Relaxed structures from a DFT study of these cases:
- an O vacancy with added N near the interface of amorphous SiO2 on amorphous InGaZnO4
- an O vacancy near the interface of amorphous SiO2 on amorphous InGaZnO4

They can include metastable forms and reference structures, such as a clean host or a free molecule. Learned potentials proposed many of the starting structures, and made any amorphous part.

A periodic cell (Ga20In20NO149Si35Zn20, charge +2, net moment 1 μB), relaxed in r2SCAN:
245
Lattice="11 0 0 0 11 0 0 0 26.3236" pbc="T T T"
O 6.856 4.591 0.026
Si 9.295 10.14 0.101
O 7.597 10.031 0.168
O 4.644 10.318 0.209
O 6.666 1.943 0.352
O 9.743 0.595 0.515
O 4.595 3.819 0.549
O 1.522 7.486 0.546
Zn 8.811 2.199 0.571
Zn 0.429 5.796 0.599
Ga 6.242 0.209 0.711
O 2.052 2.544 0.711
O 1.968 10.43 0.807
In 5.408 5.858 0.954
O 9.532 6.024 1.046
O 9.98 9.064 1.144
O 6.687 7.504 1.156
Zn 2.987 3.927 1.9
Ga 0.856 8.786 1.884
In 8.668 7.603 1.961
In 1.799 1.037 2.166
O 9.13 3.168 2.22
O 1.05 4.778 2.251
Zn 4.511 9.473 2.541
O 6.032 10.891 2.492
O 4.29 5.46 2.69
O 2.574 8.508 2.847
Ga 10.712 3.649 2.954
O 10.857 7.547 3.126
O 6.04 2.927 3.177
O 0.65 10.343 3.161
O 3.169 2.59 3.338
O 3.419 10.973 3.277
Zn 7.865 2.473 3.445
O 0.588 2.132 3.6
Zn 3.593 7.055 3.692
O 8.139 8.6 3.741
Ga 5.537 4.574 3.794
In 4.953 1.293 3.884
O 7.016 5.681 3.927
Zn 0.751 5.993 3.915
Zn 7.303 10.322 3.898
O 5.077 8.308 4.078
Ga 2.18 9.891 4.174
O 8.532 0.828 4.252
O 10.311 4.583 4.569
In 10.606 0.58 4.731
Zn 6.751 7.46 4.757
O 2.392 6.177 4.948
In 9.928 8.232 4.886
Ga 2.371 2.257 4.985
O 6.008 10.997 5.276
O 1.771 0.552 5.436
In 8.352 4.993 5.416
O 4.786 4.687 5.481
O 7.254 3.194 5.671
O 2.686 8.999 5.701
O 4.146 2.013 5.772
Zn 4.89 9.324 5.828
O 10.787 9.798 5.867
O 8.585 7.001 5.969
O 1.812 3.563 6.238
Ga 3.112 4.955 6.231
O 0.191 6.986 6.159
In 7.833 1.223 6.333
O 10.038 1.875 6.337
Zn 10.813 3.672 6.362
Ga 1.913 7.513 6.535
Ga 5.617 3.554 6.745
O 6.091 7.917 6.715
O 8.248 10.277 6.958
Ga 4.444 0.944 7.258
In 1.944 10.438 7.269
O 9.341 4.754 7.381
O 3.126 6.371 7.443
Ga 9.985 6.603 7.548
O 4.253 10.156 7.545
O 6.006 1.823 7.625
Ga 7.456 8.759 7.626
Zn 9.996 9.794 7.714
O 6.51 4.92 7.771
O 3.949 3.879 7.882
Zn 5.298 6.571 7.956
O 2.831 1.223 8.248
O 1.63 8.538 8.204
Zn 10.335 1.621 8.293
Ga 2.356 3.003 8.4
O 9.085 8.045 8.388
O 8.383 2.079 8.49
O 0.299 10.972 8.494
Ga 7.973 4.013 8.626
O 0.517 3.206 8.695
O 0.349 6.111 8.79
O 6.881 9.388 9.282
Ga 6.739 1.496 9.394
O 4.458 7.557 9.442
In 2.36 6.829 9.478
In 4.821 9.592 9.673
Zn 4.782 3.977 9.804
Ga 10.915 4.625 9.769
Zn 0.914 9.438 9.947
O 5.25 0.638 10.037
O 6.627 3.317 9.952
O 9.053 4.491 10.156
O 3.023 3.023 10.252
O 10.083 9.778 10.543
In 3.011 1.021 10.619
O 6.774 6.645 10.639
In 8.317 8.658 10.586
O 2.867 10 10.587
O 3.788 5.471 10.67
O 1.49 7.898 11.119
O 8.459 1.038 11.179
O 0.904 5.005 11.232
Ga 5.038 6.772 11.247
Ga 8.168 5.715 11.344
Ga 10.226 0.361 11.43
O 0.919 1.043 11.439
O 9.283 7.103 11.645
Zn 2.561 4.222 11.741
In 7.79 2.824 11.851
O 4.803 8.536 11.939
O 5.69 2.602 12.297
In 0.34 6.688 12.434
O 7.573 9.264 12.528
In 2.779 8.923 12.605
O 3.523 1.085 12.747
O 7.608 4.652 12.694
Zn 7.892 0.146 13.088
O 4.825 5.989 13.15
Si 5.034 1.466 13.288
O 9.928 10.881 13.253
O 5.9 0.088 13.354
O 2.329 6.974 13.443
Ga 5.818 9.136 13.427
In 1.551 1.203 13.546
O 10.22 2.627 13.457
O 10.234 5.447 13.581
Zn 8.601 7.853 13.551
O 2.938 4.34 13.665
O 10.5 8.261 13.691
O 1.362 10.101 13.769
In 5.922 4.199 13.873
O 7.876 2.015 13.955
N 0.475 2.977 13.961
Si 3.398 5.898 13.973
Si 10.783 9.768 14.111
O 6.742 7.845 14.483
O 4.124 9.21 14.451
O 4.948 2.397 14.637
Si 9.178 2.527 14.769
Si 9.795 5.377 15.09
Zn 3.23 3.139 15.185
O 9.044 3.974 15.445
O 8.687 6.576 15.353
O 6.34 5.286 15.504
O 3.562 5.949 15.593
Si 7.064 6.698 15.619
O 10.268 9.969 15.636
O 2.199 1.649 15.659
O 9.741 1.501 15.884
Si 4.127 9.627 16.038
O 0.038 5.61 16.094
O 5.331 10.691 16.203
Si 9.439 0.037 16.532
O 7.833 10.858 16.492
O 2.762 10.311 16.589
O 4.214 3.793 16.901
Si 2.458 0.843 17.045
O 4.439 8.399 17.025
Si 3.614 5.329 17.09
O 6.813 7.273 17.11
Si 6.441 0.276 17.211
O 6.22 1.893 17.315
O 2.107 5.122 17.63
Si 0.531 5.561 17.61
O 3.712 1.47 17.875
Si 4.867 2.595 17.87
Si 5.435 7.494 17.918
O 1.204 0.985 18.025
O 4.586 6.113 18.095
O 9.899 10.835 18.057
O 0.433 7.042 18.254
O 10.62 4.542 18.468
O 6.327 10.669 18.712
Si 10.9 0.747 18.94
O 10.07 2.099 19.224
O 5.198 3.248 19.297
O 5.849 8.156 19.334
O 2.49 8.07 19.579
Si 10.345 3.593 19.745
Si 1.008 7.414 19.708
Si 5.801 9.694 19.893
O 4.233 9.94 20.235
O 0.332 0.068 20.325
O 3.086 4.235 20.44
O 0.045 8.467 20.461
Si 4.656 3.964 20.638
O 1.131 6.068 20.587
O 0.657 3.512 20.68
O 9.104 4.133 20.654
Si 3.242 8.808 20.821
O 5.336 5.415 20.878
Si 1.691 4.655 21.112
Si 0.545 9.785 21.273
O 6.595 9.902 21.275
O 3.997 7.664 21.699
O 2.102 9.565 21.683
O 4.917 3.038 21.933
Si 4.993 6.45 22.079
Si 8.781 4.024 22.237
O 7.484 3.103 22.488
O 6.417 7.064 22.494
O 10.728 9.972 22.632
O 1.846 4.779 22.709
O 8.857 8.131 22.846
Si 6.655 10.451 22.818
O 5.986 0.919 22.928
O 8.507 5.485 22.942
Si 6.05 2.518 22.966
O 10.104 3.48 22.989
O 8.238 10.683 23.117
Si 7.838 6.944 23.211
O 4.326 5.572 23.301
Si 9.378 9.582 23.388
Si 2.887 5.068 23.896
O 5.994 9.464 23.9
O 5.724 3.032 24.476
Si 10.516 3.472 24.558
O 0.67 2.363 24.791
O 2.922 3.681 24.759
O 2.369 6.332 24.78
O 7.599 6.96 24.833
O 9.691 9.546 24.97
O 2.797 9.087 25.103
O 2.927 0.923 25.161
O 10.867 4.95 25.184
O 9.076 3.211 25.309
Si 2.172 2.376 25.411
In 6.209 8.468 25.644
In 8.685 5.313 25.663
Si 2.734 7.579 25.746
Si 3.071 10.476 25.929
Si 5.9 3.28 26.062
O 4.297 7.331 26.24

A periodic cell (Ga20In20NO149Si35Zn20, charge +3), relaxed in r2SCAN:
245
Lattice="11 0 0 0 11 0 0 0 26.3236" pbc="T T T"
O 6.826 4.577 0.003
Si 9.259 10.16 0.112
O 7.561 10.033 0.194
O 4.551 10.329 0.347
O 6.624 1.933 0.355
O 4.564 3.816 0.544
O 1.504 7.484 0.546
O 9.703 0.606 0.563
Zn 8.757 2.209 0.622
Zn 0.412 5.798 0.589
Ga 6.21 0.207 0.744
O 1.989 2.573 0.71
O 1.85 10.433 0.795
In 5.389 5.85 0.919
O 9.521 6.006 1.081
O 6.71 7.465 1.147
O 9.948 9.064 1.134
Ga 0.796 8.832 1.848
Zn 2.939 3.958 1.874
In 8.669 7.598 2.002
In 1.684 1.075 2.142
O 9.072 3.149 2.284
O 0.997 4.808 2.275
Zn 4.412 9.533 2.437
O 6.014 10.947 2.54
O 4.256 5.49 2.655
O 2.447 8.551 2.844
Ga 10.637 3.709 2.985
O 3.335 0.021 3.204
O 6.002 2.986 3.16
O 10.751 7.595 3.153
O 0.571 10.414 3.162
O 3.109 2.636 3.311
O 0.542 2.2 3.65
Zn 7.818 2.551 3.578
Zn 3.489 7.076 3.585
In 4.867 1.358 3.783
Ga 5.508 4.63 3.766
O 8.067 8.632 3.78
Zn 0.669 6.045 3.914
O 4.97 8.338 3.948
O 7.009 5.72 3.951
Zn 7.203 10.361 3.99
Ga 2.119 9.951 4.156
O 8.454 0.834 4.342
O 10.214 4.656 4.599
Zn 6.61 7.504 4.62
In 10.57 0.611 4.728
O 2.341 6.215 4.907
In 9.861 8.289 4.929
Ga 2.324 2.306 4.955
O 5.724 0.001 5.331
O 1.789 0.588 5.432
O 4.778 4.771 5.457
In 8.248 5.103 5.547
O 7.268 3.201 5.629
O 4.161 2.139 5.717
O 2.654 9.039 5.672
Zn 4.756 9.203 5.78
O 10.801 9.838 5.867
O 8.552 7.125 6.149
O 1.802 3.599 6.239
Ga 3.088 5.003 6.175
O 0.168 7.016 6.158
Zn 10.794 3.724 6.317
In 7.923 1.278 6.412
O 10.065 1.904 6.368
Ga 1.892 7.553 6.496
O 6.044 7.883 6.603
Ga 5.557 3.531 6.669
Ga 4.606 0.779 6.914
O 8.228 10.24 6.886
In 1.973 10.487 7.288
O 9.369 4.791 7.412
O 3.123 6.415 7.385
Ga 7.533 8.616 7.486
O 4.247 10.095 7.544
O 6.013 1.797 7.555
O 6.562 4.915 7.649
Ga 10.055 6.635 7.607
Zn 9.995 9.849 7.698
O 3.973 3.941 7.851
Zn 5.28 6.555 7.859
O 2.96 1.216 8.162
O 1.63 8.555 8.184
Zn 10.379 1.657 8.322
Ga 2.415 2.967 8.321
O 9.195 8.09 8.448
O 8.38 2.086 8.51
O 0.31 10.992 8.519
Ga 7.976 4.04 8.609
O 0.577 3.186 8.708
O 0.409 6.086 8.818
O 6.912 9.229 9.168
Ga 6.659 1.55 9.314
In 2.397 6.847 9.431
O 4.49 7.517 9.401
In 4.882 9.552 9.593
Zn 4.768 4.035 9.744
Ga 10.954 4.588 9.774
O 6.605 3.353 9.902
Zn 0.949 9.405 9.925
O 5.347 0.572 10.092
O 3.075 3.003 10.209
O 9.069 4.464 10.155
In 3.145 0.999 10.521
In 8.385 8.67 10.519
O 6.778 6.559 10.607
O 10.173 9.764 10.62
O 2.902 9.986 10.559
O 3.758 5.481 10.655
O 1.519 7.858 11.111
Ga 5.054 6.753 11.209
O 8.626 1.074 11.252
O 0.853 4.909 11.302
Ga 8.194 5.716 11.334
Ga 10.346 0.347 11.48
O 1.009 1.109 11.516
Zn 2.571 4.195 11.687
O 9.31 7.095 11.664
In 7.846 2.845 11.767
O 4.841 8.511 11.906
O 5.801 2.591 12.284
In 0.359 6.656 12.444
O 7.612 9.277 12.45
In 2.815 8.878 12.57
O 3.655 1.062 12.684
O 7.71 4.634 12.702
Zn 7.981 0.153 13.049
O 4.831 5.937 13.121
Si 5.141 1.462 13.271
O 9.989 10.881 13.301
O 6.013 0.095 13.386
O 2.349 6.949 13.437
Ga 5.861 9.147 13.373
In 1.749 1.142 13.501
Zn 8.627 7.903 13.504
O 2.911 4.299 13.634
O 10.38 5.316 13.643
O 10.534 8.248 13.73
In 5.987 4.214 13.837
O 1.409 10.076 13.776
O 10.488 2.462 13.88
Si 3.403 5.85 13.948
O 7.991 2.063 13.963
N 0.604 2.909 14.238
Si 10.831 9.757 14.154
O 6.774 7.859 14.43
O 4.162 9.225 14.399
O 5.005 2.407 14.606
Si 9.105 2.533 15
Si 9.841 5.402 15.125
Zn 3.305 3.143 15.183
O 8.719 6.596 15.28
O 9.068 4.019 15.547
O 6.385 5.301 15.471
O 2.21 1.636 15.591
O 3.576 5.89 15.566
Si 7.094 6.721 15.576
O 10.313 10.004 15.676
Si 4.145 9.609 15.996
O 9.627 1.504 16.104
O 0.053 5.657 16.144
O 5.332 10.682 16.204
O 2.765 10.295 16.518
O 7.823 10.758 16.564
Si 9.423 10.965 16.634
O 4.22 3.776 16.897
Si 2.447 0.81 17
O 4.441 8.373 16.977
Si 3.63 5.323 17.085
O 6.839 7.303 17.062
Si 6.428 0.242 17.242
O 6.217 1.867 17.319
O 2.131 5.152 17.649
Si 0.547 5.563 17.659
O 3.688 1.459 17.824
O 1.168 0.943 17.94
Si 4.859 2.573 17.872
Si 5.458 7.494 17.882
O 4.635 6.099 18.06
O 9.904 10.744 18.146
O 0.397 7.032 18.312
O 10.662 4.492 18.476
O 6.277 10.677 18.749
Si 10.932 0.701 18.957
O 10.105 2.053 19.234
O 5.158 3.225 19.301
O 5.851 8.152 19.302
O 2.459 8.031 19.627
Si 10.367 3.549 19.76
Si 0.967 7.404 19.768
Si 5.77 9.669 19.912
O 4.201 9.898 20.247
O 0.452 0.057 20.325
O 3.079 4.293 20.438
O 0.02 8.477 20.51
Si 4.638 3.965 20.643
O 9.107 4.078 20.642
O 1.06 6.05 20.637
O 0.673 3.479 20.705
O 5.363 5.393 20.896
Si 3.227 8.767 20.86
Si 1.677 4.651 21.137
Si 0.561 9.786 21.312
O 6.557 9.856 21.3
O 4.004 7.628 21.716
O 2.1 9.512 21.752
O 4.87 3.026 21.932
Si 5.009 6.425 22.099
Si 8.76 4.009 22.224
O 7.442 3.118 22.482
O 6.417 7.069 22.522
O 10.709 10.029 22.64
O 1.846 4.768 22.728
O 8.862 8.149 22.85
Si 6.624 10.445 22.829
O 5.952 0.912 22.899
O 8.519 5.493 22.88
Si 6.015 2.511 22.956
O 10.062 3.453 23.003
O 8.206 10.692 23.11
Si 7.862 6.939 23.197
O 4.338 5.548 23.32
Si 9.36 9.609 23.388
Si 2.891 5.058 23.91
O 5.966 9.492 23.949
O 5.686 3.004 24.471
Si 10.486 3.456 24.567
O 0.648 2.35 24.78
O 2.909 3.672 24.772
O 2.377 6.326 24.792
O 7.635 6.942 24.823
O 9.654 9.588 24.975
O 2.78 9.094 25.124
O 2.906 0.924 25.2
O 10.844 4.94 25.186
O 9.06 3.197 25.346
Si 2.142 2.378 25.413
In 6.257 8.433 25.639
In 8.674 5.299 25.696
Si 2.724 7.58 25.754
Si 3.009 10.477 25.966
Si 5.864 3.266 26.053
O 4.292 7.353 26.252

A periodic cell (Ga20In20NO149Si35Zn20, net moment 1 μB), relaxed in r2SCAN:
245
Lattice="11 0 0 0 11 0 0 0 26.3236" pbc="T T T"
O 6.898 4.545 0.031
Si 9.306 10.072 0.122
O 4.734 10.294 0.102
O 7.615 9.972 0.192
O 9.764 0.552 0.399
O 6.732 1.891 0.38
O 1.547 7.477 0.516
Zn 8.848 2.152 0.606
O 4.649 3.751 0.566
Zn 0.461 5.783 0.614
Ga 6.278 0.167 0.731
O 2.163 2.519 0.742
O 2.067 10.443 0.807
In 5.413 5.804 0.925
O 9.558 6.026 1.02
O 6.675 7.46 1.14
O 10.001 9.053 1.204
In 8.658 7.567 1.949
Ga 0.917 8.724 1.913
Zn 3.005 3.893 1.99
In 1.894 1.012 2.204
O 9.075 3.2 2.201
O 1.074 4.735 2.216
O 6.083 10.817 2.496
O 4.317 5.403 2.668
Zn 4.641 9.402 2.651
O 2.715 8.469 2.798
Ga 10.716 3.597 2.884
O 10.954 7.486 3.102
O 6.042 2.848 3.154
O 0.742 10.248 3.17
O 3.525 10.952 3.284
O 0.485 2.011 3.381
Zn 7.895 2.466 3.514
O 3.172 2.557 3.455
Zn 3.685 7.011 3.7
O 8.192 8.581 3.695
Ga 5.59 4.517 3.76
O 7.049 5.64 3.87
Zn 0.785 5.919 3.949
Zn 7.411 10.308 3.887
In 5.044 1.228 3.996
Ga 2.287 9.85 4.13
O 5.169 8.223 4.165
O 8.598 0.812 4.282
O 10.387 4.506 4.516
In 10.684 0.588 4.726
Zn 6.854 7.42 4.835
In 9.992 8.218 4.831
O 2.461 6.142 4.909
Ga 2.582 2.23 5.179
In 8.427 4.938 5.346
O 6.136 10.901 5.263
O 1.814 0.567 5.418
O 4.82 4.595 5.432
O 7.344 3.142 5.562
O 2.774 9.012 5.651
O 8.619 6.946 5.809
O 4.292 1.935 5.932
Zn 5.002 9.344 5.895
O 10.646 9.827 5.863
O 0.258 6.936 6.051
Ga 3.204 4.985 6.248
O 1.905 3.587 6.28
In 7.993 1.235 6.405
O 10.155 1.853 6.358
Zn 10.899 3.641 6.36
Ga 1.976 7.525 6.443
Ga 5.685 3.502 6.71
O 6.185 7.966 6.839
O 9.453 4.744 7.271
In 2.043 10.486 7.263
O 3.221 6.44 7.382
O 8.188 10.447 7.439
Ga 10.075 6.559 7.47
O 4.259 10.194 7.548
O 6.207 1.855 7.61
Ga 4.567 1.009 7.659
O 6.579 4.914 7.653
Zn 10.068 9.776 7.798
O 4.05 3.947 7.918
Ga 7.496 8.788 7.854
Zn 5.3 6.612 8.011
O 1.585 8.574 8.009
O 9.157 7.989 8.182
O 2.818 1.324 8.289
O 0.403 0.032 8.44
Zn 10.443 1.678 8.427
O 8.546 2.214 8.504
Ga 2.439 3.12 8.477
Ga 7.982 4.05 8.581
O 0.596 3.304 8.741
O 0.399 6.128 8.76
Ga 6.901 1.47 9.449
In 2.225 7.121 9.386
O 4.369 7.658 9.436
O 6.835 9.073 9.568
O 5.128 0.742 9.663
Ga 10.767 4.672 9.707
In 4.818 9.634 9.662
Zn 4.945 4.232 9.816
O 8.924 4.988 9.897
O 10.009 9.497 9.929
O 6.696 3.289 9.955
Zn 0.885 10.022 10.215
O 3.162 3.152 10.298
O 6.137 5.912 10.498
O 3.345 5.734 10.582
In 3.072 1.13 10.706
O 3.006 10.075 10.668
O 7.734 0.721 10.971
O 0.999 0.828 11.015
In 8.272 9.567 10.979
O 1.329 8.193 11.072
Ga 7.841 5.847 11.198
Ga 4.725 6.806 11.249
O 0.569 5.095 11.318
O 9.882 2.776 11.355
Zn 2.412 4.403 11.556
O 8.816 7.325 11.672
In 7.852 2.789 11.792
O 4.753 8.495 12.07
Ga 10.766 1.342 12.204
In 0.088 7.017 12.237
O 5.795 2.602 12.463
O 7.61 4.708 12.643
Zn 10.767 3.985 12.725
In 2.701 9.018 12.659
O 3.38 1.306 12.814
O 9.868 10.79 12.79
O 7.457 9.467 12.902
O 4.518 5.798 13.088
Zn 7.747 0.302 13.365
Si 4.901 1.583 13.393
O 2.171 7.027 13.404
O 5.728 0.197 13.531
O 2.37 4.374 13.505
O 10.308 5.622 13.626
Zn 8.427 7.847 13.579
Ga 5.688 9.17 13.573
O 1.296 10.153 13.647
O 10.317 8.345 13.656
N 0.135 2.37 13.817
In 5.843 4.282 13.819
O 8.408 1.99 13.887
Si 3.089 5.808 13.929
Si 10.741 9.884 13.889
In 2.249 2.408 14.381
O 6.586 7.672 14.421
O 4.054 9.273 14.55
O 4.554 2.583 14.634
Si 9.701 2.453 14.808
Si 9.808 5.467 15.147
O 9.314 3.948 15.319
O 8.617 6.556 15.421
O 10.169 10.181 15.382
O 6.344 5.186 15.535
O 3.411 5.755 15.522
Si 6.967 6.637 15.629
O 0.036 5.725 16.149
Si 4.085 9.787 16.103
O 9.827 1.611 16.177
O 1.969 2.171 16.345
O 5.436 10.664 16.256
O 2.802 10.669 16.515
Si 9.529 0.075 16.553
O 7.926 10.868 16.576
Si 3.575 5.194 17.045
O 6.629 7.328 17.047
O 4.38 3.808 17.074
O 4.253 8.558 17.129
Si 6.523 0.284 17.265
Si 2.516 1.06 17.341
O 6.33 1.895 17.334
O 2.082 5 17.649
Si 0.554 5.524 17.653
Si 5.263 7.553 17.89
Si 5.011 2.626 17.957
O 4.414 6.19 18.01
O 10.131 10.709 17.999
O 3.891 1.472 18.11
O 0.507 6.997 18.334
O 1.449 0.812 18.526
O 10.588 4.511 18.473
O 6.408 10.664 18.761
Si 10.95 0.629 19.055
O 10.111 2.009 19.211
O 5.774 8.154 19.313
O 5.456 3.212 19.404
O 2.562 8.12 19.622
Si 10.36 3.512 19.726
Si 1.143 7.346 19.765
Si 5.842 9.678 19.906
O 4.303 9.997 20.317
O 3.145 3.926 20.418
O 1.396 5.966 20.548
O 0.045 10.922 20.495
O 0.153 8.3 20.613
O 0.673 3.457 20.659
Si 4.733 3.889 20.666
O 9.132 4.031 20.668
O 5.193 5.431 20.857
Si 3.292 8.87 20.869
Si 1.802 4.507 21.078
O 6.69 9.822 21.266
Si 0.546 9.681 21.38
O 2.138 9.649 21.689
O 4.02 7.722 21.772
O 5.025 3.046 22.01
Si 4.978 6.456 22.086
Si 8.848 3.942 22.259
O 6.454 6.986 22.425
O 7.59 2.983 22.544
O 1.949 4.666 22.675
O 8.875 8.03 22.841
O 10.829 9.777 22.803
Si 6.739 10.376 22.806
O 6.06 0.842 22.918
O 8.524 5.402 22.94
Si 6.137 2.442 23.007
O 10.189 3.445 23.009
O 8.324 10.595 23.123
Si 7.839 6.859 23.203
O 4.364 5.588 23.337
Si 9.409 9.448 23.446
Si 2.919 5.058 23.895
O 6.071 9.371 23.86
O 5.794 2.939 24.512
Si 10.578 3.447 24.587
O 2.348 6.351 24.707
O 0.747 2.359 24.835
O 2.975 3.705 24.802
O 7.571 6.878 24.814
O 9.648 9.357 25.03
O 3 0.928 25.144
O 2.831 9.086 25.086
O 10.909 4.938 25.187
O 9.141 3.174 25.33
Si 2.255 2.376 25.447
In 6.206 8.441 25.647
In 8.714 5.27 25.663
Si 2.747 7.569 25.707
Si 3.14 10.475 25.913
Si 5.959 3.22 26.096
O 4.306 7.271 26.181

A periodic cell (Ga20In20NO149Si35Zn20, charge +4, net moment 1 μB), relaxed in HSE06:
245
Lattice="11 0 0 0 11 0 0 0 26.3236" pbc="T T T"
Si 9.248 10.156 0.088
O 7.55 10.033 0.197
O 6.615 1.945 0.369
O 4.534 10.367 0.351
O 9.694 0.6 0.52
Zn 8.759 2.201 0.563
O 4.566 3.826 0.557
Zn 0.406 5.833 0.555
O 1.527 7.501 0.551
Ga 6.196 0.212 0.73
O 1.998 2.549 0.711
O 1.853 10.431 0.802
In 5.39 5.858 0.915
O 9.516 6.033 1.073
O 6.731 7.455 1.105
O 9.956 9.08 1.116
Ga 0.826 8.845 1.833
Zn 2.957 3.941 1.863
In 8.669 7.636 1.958
In 1.699 1.065 2.139
O 9.106 3.142 2.236
O 1.013 4.802 2.232
Zn 4.419 9.549 2.456
O 6.011 10.973 2.537
O 4.291 5.499 2.665
O 2.5 8.568 2.843
Ga 10.676 3.687 2.929
O 10.806 7.605 3.118
O 3.336 0.045 3.224
O 6.019 2.986 3.235
O 0.588 10.406 3.172
O 3.118 2.652 3.334
Zn 7.832 2.499 3.464
O 0.546 2.175 3.619
Zn 3.541 7.091 3.6
O 8.104 8.662 3.746
In 4.863 1.37 3.795
Ga 5.511 4.641 3.796
Zn 0.729 6.043 3.84
O 7.006 5.721 3.94
O 5.028 8.342 3.982
Zn 7.219 10.383 3.965
Ga 2.133 9.953 4.148
O 8.461 0.867 4.362
O 10.272 4.633 4.543
In 10.58 0.622 4.725
Zn 6.701 7.513 4.659
O 2.358 6.233 4.91
In 9.902 8.275 4.869
Ga 2.335 2.306 4.97
O 5.728 0.025 5.331
In 8.345 5.067 5.404
O 1.766 0.602 5.454
O 4.781 4.782 5.494
O 4.151 2.139 5.734
O 7.272 3.271 5.73
O 2.662 9.077 5.677
Zn 4.784 9.219 5.771
O 10.72 9.855 5.851
O 8.609 7.049 6.006
O 1.794 3.612 6.226
Ga 3.077 5.004 6.185
O 0.19 7.064 6.155
Zn 10.808 3.731 6.281
In 7.951 1.355 6.417
O 10.09 1.912 6.387
Ga 1.91 7.577 6.47
Ga 5.562 3.567 6.713
O 6.113 7.939 6.657
Ga 4.651 0.789 6.894
O 8.185 10.363 7.016
In 1.983 10.531 7.295
O 9.359 4.794 7.369
O 3.146 6.445 7.37
Ga 9.998 6.65 7.526
O 4.276 10.123 7.541
O 6.009 1.831 7.579
Ga 7.477 8.765 7.599
Zn 9.978 9.85 7.679
O 6.449 4.891 7.847
Zn 5.291 6.59 7.843
O 3.916 3.937 7.874
O 2.946 1.208 8.226
O 1.68 8.607 8.171
Zn 10.399 1.686 8.344
Ga 2.412 2.949 8.393
O 9.11 8.08 8.401
O 8.387 2.116 8.537
Ga 7.984 4.048 8.597
O 0.283 10.978 8.561
O 0.594 3.214 8.81
O 0.398 6.163 8.779
Ga 6.672 1.579 9.32
O 6.902 9.278 9.294
In 2.419 6.896 9.367
O 4.51 7.556 9.407
In 4.864 9.596 9.572
Zn 4.803 4.053 9.701
Ga 10.94 4.692 9.744
Zn 0.987 9.481 9.893
O 6.641 3.329 10.012
O 5.37 0.596 10.107
O 9.077 4.556 10.08
O 3.073 3.003 10.285
In 3.262 1.026 10.611
O 3.766 5.503 10.607
In 8.319 8.571 10.606
O 2.98 10.032 10.605
O 6.82 6.658 10.709
O 10.171 9.555 10.693
O 1.611 7.946 11.055
Ga 5.041 6.775 11.178
O 8.619 0.939 11.341
O 0.823 5.101 11.307
Ga 8.143 5.605 11.322
Ga 10.275 0.128 11.56
O 0.993 0.822 11.666
Zn 2.551 4.286 11.675
O 9.293 6.941 11.797
In 7.797 2.679 11.901
O 4.868 8.479 11.955
O 10.498 3.004 12.123
In 0.37 6.859 12.29
O 5.745 2.5 12.365
N 0.517 2.764 12.57
In 2.885 8.868 12.574
O 7.648 9.221 12.566
O 7.654 4.536 12.69
O 3.578 0.997 12.815
O 4.73 5.883 13.105
Zn 8.001 0.095 13.24
O 5.999 0.048 13.439
Si 5.084 1.385 13.373
O 2.28 6.937 13.393
Ga 5.893 9.084 13.42
O 10.036 10.728 13.402
Zn 8.582 7.747 13.576
In 1.655 0.877 13.659
O 2.788 4.298 13.666
In 5.876 4.172 13.787
O 10.499 8.044 13.829
O 1.397 9.831 13.89
O 8.123 1.991 14.028
Si 3.317 5.838 13.957
Si 10.813 9.559 14.259
O 4.208 9.184 14.421
O 10.046 3.797 14.49
O 6.793 7.728 14.463
O 4.939 2.367 14.666
Si 9.098 2.587 15.171
Zn 3.242 3.133 15.194
O 8.587 6.162 15.206
O 2.055 1.65 15.541
O 6.154 5.213 15.457
Si 9.511 4.877 15.625
O 3.467 5.942 15.567
Si 7.002 6.542 15.578
O 10.251 9.806 15.752
O 9.904 1.385 15.905
Si 4.192 9.612 16.005
O 5.379 10.678 16.208
O 8.571 3.695 16.292
O 10.828 5.52 16.258
O 2.793 10.325 16.433
O 7.862 10.927 16.527
Si 9.476 10.962 16.606
O 4.144 3.804 16.886
Si 2.405 0.808 16.953
O 4.489 8.388 16.988
Si 3.564 5.349 17.076
O 6.828 7.149 17.059
Si 6.449 0.288 17.248
O 6.167 1.892 17.337
O 2.062 5.155 17.617
O 3.636 1.496 17.728
Si 0.489 5.549 17.726
O 1.164 0.876 17.931
Si 4.808 2.602 17.851
Si 5.467 7.462 17.887
O 4.562 6.119 18.057
O 9.893 10.748 18.134
O 0.368 7.039 18.318
O 10.638 4.494 18.575
O 6.326 10.667 18.73
Si 10.93 0.674 18.962
O 10.128 2.035 19.226
O 5.08 3.221 19.292
O 5.911 8.141 19.273
O 2.442 8.025 19.616
Si 10.34 3.51 19.817
Si 0.957 7.397 19.777
Si 5.796 9.658 19.885
O 4.217 9.866 20.179
O 0.439 0.036 20.328
O 3.033 4.25 20.476
O 0.024 8.464 20.534
O 1.054 6.03 20.617
Si 4.596 3.944 20.655
O 9.046 3.999 20.653
O 0.631 3.464 20.774
Si 3.234 8.764 20.83
O 5.316 5.375 20.884
Si 1.642 4.64 21.168
Si 0.573 9.774 21.324
O 6.549 9.858 21.282
O 4.007 7.629 21.688
O 2.124 9.525 21.726
O 4.863 3.002 21.93
Si 4.99 6.414 22.085
Si 8.729 3.989 22.238
O 7.417 3.113 22.533
O 6.403 7.043 22.506
O 10.73 10.004 22.657
O 1.809 4.8 22.752
O 8.514 5.493 22.831
O 8.846 8.145 22.815
Si 6.636 10.441 22.81
O 5.95 0.895 22.904
Si 5.992 2.492 22.971
O 10.043 3.452 23.005
O 8.222 10.69 23.06
Si 7.857 6.928 23.16
O 4.309 5.55 23.305
Si 9.356 9.595 23.363
Si 2.873 5.066 23.918
O 6.005 9.481 23.935
O 5.645 2.973 24.485
Si 10.475 3.487 24.56
O 0.627 2.38 24.797
O 2.89 3.679 24.777
O 2.385 6.33 24.814
O 7.644 6.927 24.787
O 9.609 9.562 24.955
O 2.789 9.102 25.126
O 2.871 0.922 25.184
O 10.82 4.971 25.168
O 9.05 3.24 25.336
Si 2.125 2.38 25.41
In 6.291 8.416 25.606
In 8.661 5.317 25.704
Si 2.744 7.592 25.757
Si 3.004 10.487 25.962
Si 5.852 3.27 26.053
O 4.309 7.362 26.247
O 6.806 4.588 26.304
